Relaxed surfaces of Cs2MoO4 (Pnma)

Miller indices refer to the conventional cell with roughly a = 8.5 Å, b = 6.6 Å, c = 11.6 Å. A slab's termination, or an adsorbate's site, needn't be the most stable one. Unless it was free, the lattice is the bulk crystal's, which may come from another functional.

A (001) slab (8 Cs, 4 Mo and 16 O atoms), relaxed in r2SCAN with the first 14 atoms held:
28
Lattice="6.5376 0 0 0 8.5444 0 0 0 26.9846" pbc="T T F"
O 4.903 1.76 11.346
O 1.634 4.432 11.526
Mo 1.634 6.198 11.498
Cs 1.634 1.452 11.57
O 0.184 6.809 12.309
O 3.085 6.809 12.309
Cs 4.903 4.356 12.979
Cs 4.903 0.084 14.006
O 0.184 2.537 14.675
O 3.085 2.537 14.675
Cs 1.634 5.724 15.415
O 1.634 0.16 15.459
Mo 1.634 1.926 15.487
O 4.903 6.032 15.638
Cs 1.634 4.065 8.359
O 3.447 1.829 8.896
O 6.36 1.829 8.896
Mo 4.903 2.424 9.691
O 4.903 4.203 9.697
Cs 4.903 7.289 9.745
O 1.634 6.731 9.812
O 1.634 2.459 17.173
Cs 4.903 3.017 17.24
Mo 4.903 6.697 17.293
O 4.903 8.475 17.288
O 3.447 6.102 18.088
O 6.36 6.102 18.088
Cs 1.634 8.337 18.626

A (013) slab (32 Cs, 16 Mo and 64 O atoms), relaxed in r2SCAN:
112
Lattice="8.5444 0 0 0 22.8024 0 0 0 29.3624" pbc="T T F"
O 1.766 7.329 8.321
O 2.506 18.73 8.321
O 7.186 9.684 8.54
O 5.63 21.085 8.54
O 4.551 10.822 9.21
O 8.265 22.223 9.21
Cs 1.654 10.143 9.323
Cs 2.619 21.545 9.323
Cs 8.394 2.503 9.354
Cs 4.422 13.904 9.354
Cs 7.061 6.923 9.73
Mo 6.242 10.614 9.693
Cs 5.756 18.325 9.73
Mo 6.574 22.015 9.693
O 1.575 4.855 9.844
O 4.063 6.344 9.843
Mo 2.298 6.481 9.754
O 2.697 16.256 9.844
O 0.209 17.745 9.843
Mo 1.974 17.883 9.754
O 5.894 0.841 9.892
O 6.922 12.243 9.892
Cs 4.121 3.158 10.178
Cs 0.151 14.56 10.178
O 1.699 7.423 11.149
O 2.573 18.824 11.149
O 6.342 9.751 11.249
O 6.475 21.152 11.249
O 1.806 1.73 11.441
O 2.466 13.132 11.441
O 6.742 3.907 11.488
O 6.075 15.309 11.488
Cs 4.222 8.192 12.65
Cs 0.05 19.593 12.65
Mo 2.335 0.95 12.949
Mo 6.124 4.728 12.939
O 4.36 4.751 12.919
Mo 1.937 12.351 12.949
Mo 6.693 16.129 12.939
O 8.457 16.152 12.919
Cs 1.37 4.77 13.042
O 6.745 6.387 12.969
O 2.45 10.66 12.98
Cs 2.903 16.171 13.042
O 6.072 17.788 12.969
O 1.823 22.061 12.98
Cs 7.053 0.914 13.097
O 4.089 1.037 13.098
Cs 5.764 12.315 13.097
O 0.183 12.438 13.098
Cs 8.502 8.863 13.417
Cs 4.315 20.265 13.417
O 1.597 1.794 14.326
O 2.675 13.195 14.326
O 6.681 3.859 14.376
O 6.136 15.26 14.376
O 2.409 7.543 14.987
O 5.869 9.608 15.037
O 1.864 18.944 14.987
O 6.947 21.009 15.037
Cs 4.229 2.538 15.945
Cs 0.043 13.939 15.945
Cs 5.642 6.631 16.32
O 8.361 10.364 16.265
Cs 2.781 10.487 16.265
Cs 7.175 18.033 16.32
O 4.456 21.766 16.265
Cs 1.491 21.889 16.265
O 6.722 0.742 16.382
O 2.473 5.014 16.393
O 0.087 6.65 16.444
Mo 1.851 6.673 16.424
Mo 6.607 10.451 16.414
O 6.095 12.143 16.382
O 1.799 16.416 16.393
Mo 2.421 18.075 16.424
O 4.185 18.051 16.444
Mo 6.209 21.852 16.414
Cs 8.494 3.209 16.713
Cs 4.323 14.611 16.713
O 2.47 7.494 17.874
O 6.078 9.671 17.921
O 1.803 18.895 17.874
O 6.738 21.072 17.921
O 2.07 1.651 18.113
O 2.202 13.052 18.113
O 5.971 3.978 18.213
O 6.846 15.38 18.213
Cs 8.393 8.243 19.185
Cs 4.423 19.644 19.185
O 8.336 5.057 19.52
O 5.847 6.546 19.519
O 1.622 10.56 19.471
O 4.481 16.459 19.52
O 6.969 17.948 19.519
O 2.65 21.961 19.471
Cs 2.789 4.478 19.632
Mo 6.57 4.92 19.608
Cs 1.484 15.879 19.632
Mo 6.246 16.321 19.608
Mo 1.97 0.787 19.669
Mo 2.302 12.188 19.669
Cs 5.926 1.258 20.039
Cs 4.122 8.899 20.008
Cs 6.891 12.659 20.039
Cs 0.15 20.3 20.008
O 0.279 0.579 20.152
O 3.993 11.981 20.152
O 2.914 1.717 20.823
O 1.358 13.119 20.823
O 6.039 4.073 21.041
O 6.778 15.474 21.041

A (010) slab (16 Cs, 8 Mo and 32 O atoms), relaxed in r2SCAN with the first 24 atoms held:
56
Lattice="8.5444 0 0 0 11.6315 0 0 0 29.0875" pbc="T T F"
O 4.432 0.941 12.909
Mo 6.198 0.913 12.909
Cs 1.452 0.985 12.909
Cs 5.724 4.83 12.909
O 0.16 4.874 12.909
Mo 1.926 4.902 12.909
O 2.512 6.578 12.909
Cs 8.46 8.21 12.909
Cs 4.188 9.237 12.909
O 6.784 10.87 12.909
O 6.809 1.725 14.36
O 2.537 4.091 14.36
O 6.007 7.541 14.728
O 1.735 9.907 14.728
O 1.76 0.762 16.178
Cs 4.356 2.394 16.178
Cs 0.084 3.421 16.178
O 6.032 5.054 16.178
Mo 6.619 6.729 16.178
Cs 2.82 6.801 16.178
O 8.384 6.757 16.178
Cs 7.093 10.646 16.178
Mo 2.347 10.718 16.178
O 4.112 10.69 16.178
O 5.702 7.459 8.38
O 1.43 9.989 8.38
Cs 2.62 7.228 9.418
Cs 6.892 10.22 9.418
O 8.254 6.547 9.492
O 3.982 10.9 9.492
Mo 6.489 6.578 9.674
Mo 2.217 10.869 9.674
O 1.623 0.913 9.788
Cs 4.304 2.369 9.826
Cs 0.031 3.447 9.826
O 5.895 4.903 9.788
O 6.082 7.42 11.188
O 1.81 10.027 11.188
O 6.776 1.742 11.447
O 2.504 4.074 11.447
O 6.041 7.557 17.64
O 1.768 9.89 17.64
O 6.734 1.605 17.899
O 2.462 4.211 17.899
O 2.649 6.728 19.299
Cs 8.513 8.184 19.262
Cs 4.241 9.263 19.262
O 6.921 10.719 19.299
Mo 6.328 0.763 19.413
Mo 2.055 5.053 19.413
O 4.562 0.732 19.595
O 0.29 5.084 19.595
Cs 1.653 1.412 19.669
Cs 5.925 4.404 19.669
O 7.114 1.643 20.708
O 2.842 4.173 20.708

A (101) slab (16 Cs, 8 Mo and 32 O atoms), relaxed in r2SCAN with the first 24 atoms held:
56
Lattice="6.5376 0 0 0 14.4326 0 0 0 29.3979" pbc="T T F"
Mo 1.634 6.563 12.267
O 0.184 7.579 12.279
O 3.085 7.579 12.279
Cs 1.634 2.707 12.606
Cs 4.903 10.023 12.741
O 1.634 14.005 12.829
Cs 4.903 14.367 12.946
Mo 1.634 12.307 13.349
O 1.634 5.56 13.732
Cs 4.903 5.563 14.112
O 0.184 12.015 14.322
O 3.085 12.015 14.322
O 3.453 2.417 15.076
O 6.354 2.417 15.076
Cs 1.634 8.87 15.286
O 4.903 8.872 15.666
Mo 4.903 2.125 16.049
Cs 1.634 0.065 16.452
O 4.903 0.428 16.568
Cs 1.634 4.409 16.657
Cs 4.903 11.725 16.792
O 3.453 6.853 17.118
O 6.354 6.853 17.118
Mo 4.903 7.869 17.131
O 3.43 11.807 8.363
O 6.376 11.807 8.363
Cs 1.634 3.637 8.481
O 4.903 3.998 8.807
Mo 4.903 11.475 9.266
Cs 1.634 9.658 9.462
O 4.903 9.74 9.723
Cs 1.634 13.776 9.733
Cs 4.903 6.75 10.053
O 3.433 1.935 10.2
O 6.374 1.935 10.2
Mo 4.903 2.923 10.217
O 1.634 5.58 10.789
O 4.903 12.447 10.751
O 4.903 3.93 11.672
O 1.634 11.226 11.954
O 4.903 3.206 17.444
O 1.634 10.503 17.726
O 1.634 1.985 18.647
O 4.903 8.853 18.609
Mo 1.634 11.51 19.181
O 0.164 12.498 19.198
O 3.105 12.498 19.198
Cs 1.634 7.683 19.345
Cs 4.903 0.656 19.665
O 1.634 4.692 19.675
Cs 4.903 4.775 19.936
Mo 1.634 2.957 20.132
O 1.634 10.434 20.591
Cs 4.903 10.795 20.917
O 0.162 2.625 21.035
O 3.107 2.625 21.035
